Relaxed point defects in CuLaSrO4 (I4mm)

Each is one defect in a periodic cell, named by the atoms that it adds and removes. Nearby atoms may have rearranged, and its site needn't be the most stable one. Unless it was free, the lattice is the bulk crystal's, which may come from another functional.

One O vacancy (Cu12La12O47Sr12), relaxed in r2SCAN:
83
Lattice="7.6803 -7.6803 0 9.6024 1.9221 6.2225 -26.885 3.836 0" pbc="T T T"
Cu -0.011 -3.855 0.027
Cu -11.513 -3.829 0.027
Cu 7.684 -7.576 0.061
Cu -15.361 -3.834 0.058
Cu -7.693 -3.839 0.055
Cu -3.831 -3.845 0.055
Cu 3.837 -3.85 0.058
Cu -19.208 -0.108 0.061
Cu -15.374 -0.02 0.055
Cu -11.529 0.006 0.05
Cu -7.675 -0.01 0.05
Cu -3.831 0.016 0.055
Sr 1.907 -5.752 1.743
Sr -13.431 -1.932 1.743
Sr -5.742 -1.927 1.743
Sr -1.892 -1.906 1.729
Sr 1.901 -1.909 1.733
Sr -21.105 1.905 1.733
Sr -17.312 1.902 1.729
Sr -13.463 1.923 1.743
Sr 5.681 -5.754 1.795
Sr -17.205 -1.93 1.795
Sr -9.6 -1.913 1.763
Sr -9.604 1.909 1.763
O 7.669 -3.968 2.071
O 3.835 -3.843 2.144
O -15.359 -0.018 2.138
O -11.557 0.01 2.112
O -7.647 -0.013 2.112
O -3.845 0.015 2.138
O 3.846 0.003 2.144
O 0.011 0.128 2.071
O -3.813 -3.855 2.162
O -7.711 -3.829 2.162
O -0.027 -3.837 2.166
O -19.177 3.833 2.166
O 13.467 -5.768 4.198
O 9.58 -2.006 4.164
O -5.757 -1.947 4.199
O 1.905 -1.93 4.19
O 5.776 -1.909 4.19
O -1.899 -1.834 4.164
O -13.447 1.943 4.199
O -5.786 1.928 4.198
O -1.921 1.916 4.213
O 1.921 1.924 4.213
O -9.602 -1.664 4.281
O -9.602 1.66 4.281
La -11.588 -0.001 4.435
La -7.616 -0.003 4.435
La 7.683 -3.857 4.492
La 0.005 -3.842 4.517
La 3.823 -3.832 4.507
La 11.494 -3.837 4.503
La -3.813 -0.003 4.503
La -0.002 0.017 4.492
La 3.858 -0.007 4.507
La 7.676 0.002 4.517
La -15.351 3.842 4.519
La -11.533 3.835 4.519
O 9.597 -0.046 6.101
O -9.597 3.887 6.101
O 5.762 -3.832 6.173
O 9.594 -3.85 6.198
O 13.392 -3.834 6.174
O -3.826 -1.933 6.174
O 0 -1.905 6.175
O 3.84 -1.92 6.185
O 7.681 -1.935 6.175
O 11.507 -1.907 6.174
O -7.713 -1.823 6.185
O -5.711 -0.006 6.174
O -1.913 0.01 6.198
O 1.919 -0.007 6.173
O 5.8 0.011 6.191
O -11.491 1.819 6.185
O -7.723 1.798 6.194
O -3.843 1.939 6.164
O 0 1.92 6.191
O 3.844 1.901 6.164
O 7.724 2.043 6.194
O -13.442 3.838 6.195
O -5.799 3.829 6.191
